Relaxed structures: R3m ZrCl2(0001) on P-3m1 ZrSe2(0001)

4 cells of ZrCl2(0001) on 3 of ZrSe2(0001), with [11-20] along [1-100]; the film is strained by −3.0% and −3.0% in the plane and +1.7% along its normal. The learned potential PET-MAD placed the film on the substrate, for up to three pairs of terminations. DFT then relaxed up to 6 Å on each side of the interface, with the rest of the substrate held and the rest of the film rigid, and the same atoms of each slab alone.

The interface (32 Cl, 24 Se and 28 Zr atoms), relaxed in r2SCAN+rVV10:
84
Lattice="0 6.5747 0 -5.6939 -3.2873 0 0 0 61.44" pbc="T T F"
Se -5.692 1.095 6.699
Se -1.897 1.095 6.699
Se -3.795 4.383 6.699
Zr -3.801 -0.009 8.261
Zr -1.903 3.279 8.261
Zr -0.005 6.566 8.261
Se -1.899 -1.095 9.819
Se -3.797 2.193 9.819
Se -0.002 2.193 9.819
Se -3.796 -2.192 12.837
Se -1.898 1.096 12.837
Se 0 4.383 12.837
Zr -3.796 0 14.405
Zr 0 0 14.405
Zr -1.898 3.287 14.405
Se -1.898 -1.096 15.973
Se -3.796 2.192 15.973
Se 0 2.192 15.973
Se -3.796 -2.192 19.03
Se -1.898 1.096 19.03
Se 0 4.383 19.03
Zr -3.796 0 20.597
Zr 0 0 20.597
Zr -1.898 3.287 20.597
Se -1.898 -1.096 22.165
Se -3.796 2.192 22.165
Se 0 2.192 22.165
Se -5.679 1.08 25.187
Se -1.883 1.077 25.187
Se -3.782 4.364 25.187
Zr -3.779 -0.017 26.746
Zr -5.679 3.266 26.75
Zr -1.886 3.271 26.745
Se -5.679 -1.111 28.302
Se -3.78 2.172 28.327
Se -1.883 5.459 28.327
Cl -2.8 0.405 31.628
Cl -5.646 2.046 31.63
Cl -2.798 3.692 31.629
Cl -5.645 -1.243 31.657
Zr -4.695 0.403 33.385
Zr -1.852 2.046 33.384
Zr -4.696 3.689 33.385
Zr -1.851 5.335 33.379
Cl -5.646 -1.241 35.141
Cl -2.798 0.402 35.139
Cl -5.647 2.046 35.138
Cl -2.798 3.692 35.138
Cl -3.74 -1.249 38.191
Cl -0.893 0.394 38.191
Cl -3.74 2.038 38.191
Cl -0.893 3.682 38.191
Zr -5.638 -1.25 39.946
Zr -2.791 0.394 39.946
Zr -5.638 2.037 39.946
Zr -2.791 3.681 39.946
Cl -3.74 -1.251 41.699
Cl -0.893 0.393 41.699
Cl -3.74 2.037 41.699
Cl -0.893 3.68 41.699
Cl -4.689 0.394 44.775
Cl -1.842 2.038 44.775
Cl -4.689 3.682 44.775
Cl -1.842 5.325 44.775
Zr -3.74 -1.25 46.53
Zr -0.893 0.394 46.53
Zr -3.74 2.037 46.53
Zr -0.893 3.681 46.53
Cl -4.689 0.393 48.282
Cl -1.842 2.037 48.282
Cl -4.689 3.68 48.282
Cl -1.842 5.324 48.282
Cl -5.636 -1.255 51.291
Cl -2.789 0.389 51.291
Cl -5.636 2.033 51.291
Cl -2.789 3.676 51.291
Zr -4.688 0.389 53.046
Zr -1.841 2.032 53.046
Zr -4.688 3.676 53.046
Zr -1.841 5.32 53.046
Cl -5.636 -1.257 54.802
Cl -2.789 0.387 54.802
Cl -5.636 2.031 54.802
Cl -2.789 3.674 54.802

The strained slab of R3m ZrCl2(0001) alone (32 Cl and 16 Zr atoms), relaxed in r2SCAN+rVV10:
48
Lattice="0 6.5747 0 -5.6939 -3.2873 0 0 0 38.4" pbc="T T F"
Cl -5.636 -1.255 7.638
Cl -2.789 0.388 7.637
Cl -5.637 2.032 7.639
Cl -2.789 3.675 7.638
Zr -4.687 0.391 9.396
Zr -1.841 2.034 9.396
Zr -4.688 3.678 9.396
Zr -1.841 5.323 9.397
Cl -5.638 -1.255 11.154
Cl -2.791 0.388 11.157
Cl -5.637 2.033 11.155
Cl -2.791 3.677 11.154
Cl -3.733 -1.26 14.152
Cl -0.886 0.384 14.152
Cl -3.733 2.027 14.152
Cl -0.886 3.671 14.152
Zr -5.631 -1.261 15.907
Zr -2.784 0.383 15.907
Zr -5.631 2.027 15.907
Zr -2.784 3.67 15.907
Cl -3.733 -1.261 17.66
Cl -0.886 0.382 17.66
Cl -3.733 2.026 17.66
Cl -0.886 3.67 17.66
Cl -4.682 0.384 20.736
Cl -1.835 2.027 20.736
Cl -4.682 3.671 20.736
Cl -1.835 5.315 20.736
Zr -3.733 -1.261 22.491
Zr -0.886 0.383 22.491
Zr -3.733 2.027 22.491
Zr -0.886 3.67 22.491
Cl -4.682 0.382 24.244
Cl -1.835 2.026 24.244
Cl -4.682 3.67 24.244
Cl -1.835 5.313 24.244
Cl -5.629 -1.265 27.253
Cl -2.782 0.378 27.253
Cl -5.629 2.022 27.253
Cl -2.782 3.666 27.253
Zr -4.68 0.378 29.007
Zr -1.833 2.022 29.007
Zr -4.68 3.666 29.007
Zr -1.833 5.309 29.007
Cl -5.629 -1.267 30.763
Cl -2.782 0.376 30.763
Cl -5.629 2.02 30.763
Cl -2.782 3.664 30.763
